Relaxed structures: Hg0.6875Mg0.3125S/Hg0.5625Zn0.25Mg0.1875S on MgS0.3125Se0.6875(001)

Each layer is strained to the substrate's lattice, and an alloy is one quasirandom cell.

A superlattice of the two layers (Hg32Mg10S48Zn6), relaxed in r2SCAN:
96
Lattice="8.2647 0 0 0 8.2647 0 0 0 33.9585" pbc="T T T"
Hg 0.003 4.141 0.69
Hg 4.141 4.168 0.723
Hg 8.249 8.24 0.714
Mg 4.119 8.252 0.793
S 6.136 0.002 2.167
S 2.056 4.134 2.193
S 6.222 4.125 2.203
S 2.104 8.252 2.164
Hg 2.075 2.05 3.675
Hg 6.184 2.052 3.688
Hg 2.077 6.201 3.687
Hg 6.195 6.208 3.668
S 8.258 6.198 5.147
S 0 2.072 5.162
S 4.127 2.114 5.211
S 4.144 6.117 5.189
Mg 4.142 4.125 6.596
Hg 4.154 8.237 6.605
Hg 8.249 8.263 6.637
Hg 8.233 4.14 6.679
S 2.155 4.215 8.015
S 6.09 4.137 8.084
S 2.073 8.186 8.081
S 6.197 8.263 8.146
Hg 2.131 2.088 9.433
Mg 6.197 2.082 9.409
Mg 6.177 6.187 9.431
Mg 2.076 6.182 9.458
S 8.255 6.182 10.723
S 8.214 2.079 10.774
S 4.132 6.3 10.776
S 4.243 1.995 10.859
Hg 4.154 4.178 12.185
Mg 4.132 8.258 12.242
Hg 8.248 8.25 12.247
Hg -0.001 4.143 12.273
S 2.139 0.005 13.644
S 2.104 4.124 13.706
S 6.179 4.139 13.735
S 6.11 8.26 13.664
Hg 2.162 2.045 15.195
Hg 6.109 2.046 15.188
Hg 2.154 6.214 15.167
Hg 6.125 6.222 15.197
S 0.014 6.201 16.547
S -0.001 2.072 16.562
S 4.142 2.067 16.824
S 4.129 6.198 16.795
Hg 8.244 0.002 18.03
Zn 4.143 4.149 18.01
Hg 8.24 4.14 18.04
Zn 4.143 8.252 18.001
S 2.21 4.146 19.334
S 6.055 8.189 19.337
S 2.204 8.259 19.291
S 6.042 4.2 19.384
Hg 6.137 2.045 20.763
Hg 2.148 2.056 20.786
Hg 2.158 6.218 20.838
Mg 6.158 6.215 20.772
S 8.197 6.204 22.11
S 0 2.064 22.168
S 4.258 6.368 22.298
S 4.143 1.954 22.365
Hg 8.19 4.148 23.643
Hg 4.152 4.183 23.611
Zn 4.158 0.02 23.661
Hg 8.2 8.26 23.675
S 2.195 8.172 24.928
S 2.056 4.201 25.049
S 6.039 0.063 25.074
S 6.164 4.062 25.188
Hg 2.177 2.018 26.369
Zn 6.12 2.037 26.369
Mg 2.129 6.217 26.387
Mg 6.13 6.216 26.362
S 8.254 6.22 27.523
S 8.135 2.04 27.555
S 4.278 2.059 27.836
S 4.14 6.195 27.785
Zn 4.166 4.15 29.019
Hg 8.212 4.134 28.996
Zn 4.166 8.24 29.011
Hg 8.212 8.258 29.054
S 2.197 0.005 30.267
S 2.19 4.125 30.276
S 6.054 4.201 30.405
S 6.046 8.166 30.401
Hg 6.135 2.047 31.778
Hg 2.143 2.062 31.772
Hg 2.15 6.2 31.776
Mg 6.155 6.187 31.82
S 8.228 6.196 33.114
S 0.01 2.054 33.174
S 4.213 6.296 33.29
S 4.126 1.991 33.364
